Relaxed surfaces of N17Sc20Ge6Ba4Hf2Cs2 (I4/mmm)

Miller indices refer to the conventional cell with roughly a = 4.5 Å, c = 89.1 Å. A slab's termination, or an adsorbate's site, needn't be the most stable one. Unless it was free, the lattice is the bulk crystal's, which may come from another functional.

A (001) slab (4 Ba, 2 Cs, 6 Ge, 2 Hf, 17 N and 20 Sc atoms), relaxed in r2SCAN:
51
Lattice="4.5122 0 0 0 4.5122 0 0 0 58.2035" pbc="T T F"
Cs 0 0 8.148
Ge 2.256 2.256 9.945
Sc 2.256 0 11.383
Sc 0 2.256 11.383
N 0 0 11.528
Sc 0 0 13.608
N 2.256 0 13.67
N 0 2.256 13.67
Sc 2.256 2.256 13.782
Sc 2.256 0 15.912
Sc 0 2.256 15.912
N 2.256 2.256 15.899
N 0 0 16.022
Hf 0 0 18.1
N 2.256 0 18.198
N 0 2.256 18.198
Sc 2.256 2.256 18.267
N 2.256 2.256 20.434
Sc 2.256 0 20.543
Sc 0 2.256 20.543
Ge 0 0 22.251
Ba 2.256 2.256 23.418
Ba 0 0 26.266
Ge 2.256 2.256 27.216
N 0 0 29.102
Sc 2.256 0 29.102
Sc 0 2.256 29.102
Ge 2.256 2.256 30.988
Ba 0 0 31.938
Ba 2.256 2.256 34.786
Ge 0 0 35.953
Sc 2.256 0 37.661
Sc 0 2.256 37.661
N 2.256 2.256 37.769
Sc 2.256 2.256 39.937
N 2.256 0 40.006
N 0 2.256 40.006
Hf 0 0 40.103
N 0 0 42.181
Sc 2.256 0 42.291
Sc 0 2.256 42.291
N 2.256 2.256 42.305
Sc 2.256 2.256 44.421
N 2.256 0 44.534
N 0 2.256 44.534
Sc 0 0 44.595
N 0 0 46.675
Sc 2.256 0 46.82
Sc 0 2.256 46.82
Ge 2.256 2.256 48.258
Cs 0 0 50.056

A (001) slab with Ba4Cs2Ge6Hf2N15Sc20 beyond the crystal's formula (16 Ba, 8 Cs, 24 Ge, 8 Hf, 66 N and 80 Sc atoms), relaxed in r2SCAN:
202
Lattice="6.3811 0 0 0 6.3811 0 0 0 102.739" pbc="T T F"
Cs 0 0 8.074
Cs 3.191 3.191 8.114
Ge 3.191 0 10.002
Ge 0 3.191 10.002
Sc 1.668 1.669 11.422
Sc 4.713 1.669 11.422
Sc 1.668 4.713 11.422
Sc 4.713 4.713 11.422
N 3.191 3.191 11.53
N 1.588 1.588 13.626
N 4.793 1.588 13.626
N 1.588 4.793 13.626
N 4.793 4.793 13.626
Sc 0 0 13.743
Sc 3.191 3.191 13.698
Sc 3.191 0 13.786
Sc 0 3.191 13.786
N 3.191 0 15.905
Sc 1.598 1.598 15.927
Sc 4.783 1.598 15.927
N 0 3.191 15.905
Sc 1.598 4.783 15.927
Sc 4.783 4.783 15.927
N 0 0 15.957
N 3.191 3.191 15.975
Hf 0 0 18.084
Hf 3.191 3.191 18.083
Sc 3.191 0 18.242
N 1.595 1.595 18.187
N 4.786 1.595 18.187
Sc 0 3.191 18.242
N 1.595 4.786 18.187
N 4.786 4.786 18.187
N 3.191 0 20.424
N 0 3.191 20.424
Sc 1.596 1.596 20.516
Sc 4.785 1.596 20.516
Sc 1.596 4.785 20.516
Sc 4.785 4.785 20.516
Ge 0 0 22.215
Ge 3.191 3.191 22.221
Ba 3.191 0 23.383
Ba 0 3.191 23.383
Ba 0 0 26.228
Ba 3.191 3.191 26.227
Ge 3.191 0 27.181
Ge 0 3.191 27.181
N 0 0 29.067
Sc 1.595 1.595 29.067
Sc 4.786 1.595 29.067
N 3.191 3.191 29.067
Sc 1.595 4.786 29.067
Sc 4.786 4.786 29.067
Ge 3.191 0 30.955
Ge 0 3.191 30.955
Ba 0 0 31.906
Ba 3.191 3.191 31.906
Ba 3.191 0 34.763
Ba 0 3.191 34.763
Ge 0 0 35.928
Ge 3.191 3.191 35.928
Sc 1.595 1.595 37.638
Sc 4.786 1.595 37.638
Sc 1.595 4.786 37.638
Sc 4.786 4.786 37.638
N 3.191 0 37.747
N 0 3.191 37.747
Sc 3.191 0 39.913
Sc 0 3.191 39.913
N 1.595 1.595 39.983
N 4.786 1.595 39.983
N 1.595 4.786 39.983
N 4.786 4.786 39.983
Hf 0 0 40.08
Hf 3.191 3.191 40.08
N 0 0 42.157
N 3.191 3.191 42.157
N 3.191 0 42.283
Sc 1.595 1.595 42.269
Sc 4.786 1.595 42.269
N 0 3.191 42.283
Sc 1.595 4.786 42.269
Sc 4.786 4.786 42.269
Sc 3.191 0 44.398
Sc 0 3.191 44.398
N 1.595 1.595 44.512
N 4.786 1.595 44.512
N 1.595 4.786 44.512
N 4.786 4.786 44.512
Sc 0 0 44.572
Sc 3.191 3.191 44.572
N 0 0 46.652
N 3.191 3.191 46.652
Sc 1.595 1.595 46.797
Sc 4.786 1.595 46.797
Sc 1.595 4.786 46.797
Sc 4.786 4.786 46.797
Ge 3.191 0 48.239
Ge 0 3.191 48.239
Cs 0 0 50.013
Cs 3.191 3.191 50.013
Cs 3.191 0 52.726
Cs 0 3.191 52.726
Ge 0 0 54.5
Ge 3.191 3.191 54.5
Sc 1.595 1.595 55.942
Sc 4.786 1.595 55.942
Sc 1.595 4.786 55.942
Sc 4.786 4.786 55.942
N 3.191 0 56.087
N 0 3.191 56.087
Sc 3.191 0 58.167
N 1.595 1.595 58.227
N 4.786 1.595 58.227
Sc 0 3.191 58.167
N 1.595 4.786 58.227
N 4.786 4.786 58.227
Sc 0 0 58.341
Sc 3.191 3.191 58.341
N 0 0 60.456
Sc 1.595 1.595 60.47
Sc 4.786 1.595 60.47
N 3.191 3.191 60.456
Sc 1.595 4.786 60.47
Sc 4.786 4.786 60.47
N 3.191 0 60.582
N 0 3.191 60.582
Hf 3.191 0 62.659
Hf 0 3.191 62.659
Sc 0 0 62.826
N 1.595 1.595 62.756
N 4.786 1.595 62.756
Sc 3.191 3.191 62.826
N 1.595 4.786 62.756
N 4.786 4.786 62.756
N 0 0 64.992
N 3.191 3.191 64.992
Sc 1.595 1.595 65.101
Sc 4.786 1.595 65.101
Sc 1.595 4.786 65.101
Sc 4.786 4.786 65.101
Ge 3.191 0 66.811
Ge 0 3.191 66.811
Ba 0 0 67.976
Ba 3.191 3.191 67.976
Ba 3.191 0 70.833
Ba 0 3.191 70.833
Ge 0 0 71.784
Ge 3.191 3.191 71.784
N 3.191 0 73.672
Sc 1.595 1.595 73.672
Sc 4.786 1.595 73.672
N 0 3.191 73.672
Sc 1.595 4.786 73.672
Sc 4.786 4.786 73.672
Ge 0 0 75.558
Ge 3.191 3.191 75.558
Ba 3.191 0 76.511
Ba 0 3.191 76.512
Ba 0 0 79.356
Ba 3.191 3.191 79.356
Ge 3.191 0 80.524
Ge 0 3.191 80.518
Sc 1.595 1.596 82.223
Sc 4.787 1.596 82.223
Sc 1.595 4.785 82.223
Sc 4.787 4.785 82.223
N 0 0 82.315
N 3.191 3.191 82.315
Sc 0 0 84.497
Sc 3.191 3.191 84.497
N 1.596 1.595 84.551
N 4.785 1.595 84.551
N 1.596 4.786 84.551
N 4.785 4.786 84.551
Hf 3.191 0 84.655
Hf 0 3.191 84.656
N 0 0 86.834
N 3.191 0 86.782
Sc 1.593 1.598 86.812
Sc 4.789 1.598 86.812
N 0 3.191 86.764
N 3.191 3.191 86.834
Sc 1.593 4.783 86.812
Sc 4.789 4.783 86.812
Sc 0 0 88.953
Sc 3.191 0 88.996
Sc 0 3.191 89.04
Sc 3.191 3.191 88.953
N 1.603 1.588 89.113
N 4.778 1.588 89.113
N 1.603 4.793 89.113
N 4.778 4.793 89.113
N 0 3.191 91.209
Sc 1.522 1.669 91.317
Sc 4.859 1.669 91.317
Sc 1.522 4.713 91.317
Sc 4.859 4.713 91.317
Ge 0 0 92.737
Ge 3.191 3.191 92.737
Cs 0 3.191 94.625
Cs 3.191 0 94.665

A (001) slab with Ba4Ge4Sc4 beyond the crystal's formula (12 Ba, 4 Cs, 16 Ge, 4 Hf, 34 N and 44 Sc atoms), relaxed in r2SCAN:
114
Lattice="6.3811 0 0 0 6.3811 0 0 0 66.5747" pbc="T T F"
Ba 3.191 3.191 7.839
Ba 0 0 7.936
Ge 3.191 0 9.057
Ge 0 3.191 9.057
N 0 0 10.871
Sc 1.517 1.516 10.882
Sc 4.865 1.516 10.882
Sc 1.517 4.865 10.882
Sc 4.865 4.865 10.882
Ge 3.191 0 12.757
Ge 0 3.191 12.756
Ba 0 0 13.81
Ba 3.191 3.191 13.875
Ba 3.191 0 16.716
Ba 0 3.191 16.716
Ge 0 0 17.847
Ge 3.191 3.191 17.859
Sc 1.594 1.594 19.576
Sc 4.787 1.594 19.576
Sc 1.594 4.787 19.576
Sc 4.787 4.787 19.576
N 3.191 0 19.682
N 0 3.191 19.682
Sc 3.191 0 21.851
N 1.595 1.595 21.921
N 4.786 1.595 21.921
Sc 0 3.191 21.851
N 1.595 4.786 21.921
N 4.786 4.786 21.921
Hf 0 0 22.017
Hf 3.191 3.191 22.016
N 0 0 24.096
N 3.191 3.191 24.095
N 3.191 0 24.219
Sc 1.595 1.595 24.206
Sc 4.786 1.595 24.206
N 0 3.191 24.219
Sc 1.595 4.786 24.206
Sc 4.786 4.786 24.206
Sc 3.191 0 26.335
Sc 0 3.191 26.335
N 1.595 1.595 26.449
N 4.786 1.595 26.449
N 1.595 4.786 26.449
N 4.786 4.786 26.449
Sc 0 0 26.509
Sc 3.191 3.191 26.509
N 0 0 28.589
N 3.191 3.191 28.589
Sc 1.595 1.595 28.733
Sc 4.786 1.595 28.733
Sc 1.595 4.786 28.733
Sc 4.786 4.786 28.733
Ge 3.191 0 30.175
Ge 0 3.191 30.174
Cs 0 0 31.95
Cs 3.191 3.191 31.95
Cs 3.191 0 34.625
Cs 0 3.191 34.625
Ge 0 0 36.4
Ge 3.191 3.191 36.4
Sc 1.595 1.595 37.841
Sc 4.786 1.595 37.841
Sc 1.595 4.786 37.841
Sc 4.786 4.786 37.841
N 3.191 0 37.985
N 0 3.191 37.985
Sc 3.191 0 40.065
N 1.595 1.595 40.126
N 4.786 1.595 40.126
Sc 0 3.191 40.065
N 1.595 4.786 40.126
N 4.786 4.786 40.126
Sc 0 0 40.24
Sc 3.191 3.191 40.24
N 0 0 42.355
Sc 1.595 1.595 42.369
Sc 4.786 1.595 42.369
N 3.191 3.191 42.355
Sc 1.595 4.786 42.369
Sc 4.786 4.786 42.369
N 3.191 0 42.479
N 0 3.191 42.479
Hf 3.191 0 44.559
Hf 0 3.191 44.557
Sc 0 0 44.724
N 1.595 1.595 44.654
N 4.786 1.595 44.654
Sc 3.191 3.191 44.724
N 1.595 4.786 44.654
N 4.786 4.786 44.654
N 0 0 46.892
N 3.191 3.191 46.892
Sc 1.594 1.597 46.999
Sc 4.787 1.597 46.999
Sc 1.594 4.784 46.999
Sc 4.787 4.784 46.999
Ge 3.191 0 48.715
Ge 0 3.191 48.728
Ba 0 0 49.859
Ba 3.191 3.191 49.859
Ba 3.191 0 52.699
Ba 0 3.191 52.764
Ge 0 0 53.818
Ge 3.191 3.191 53.818
Sc 1.517 1.674 55.692
Sc 4.865 1.674 55.692
N 0 3.191 55.704
Sc 1.517 4.707 55.692
Sc 4.865 4.707 55.692
Ge 0 0 57.517
Ge 3.191 3.191 57.518
Ba 0 3.191 58.639
Ba 3.191 0 58.735
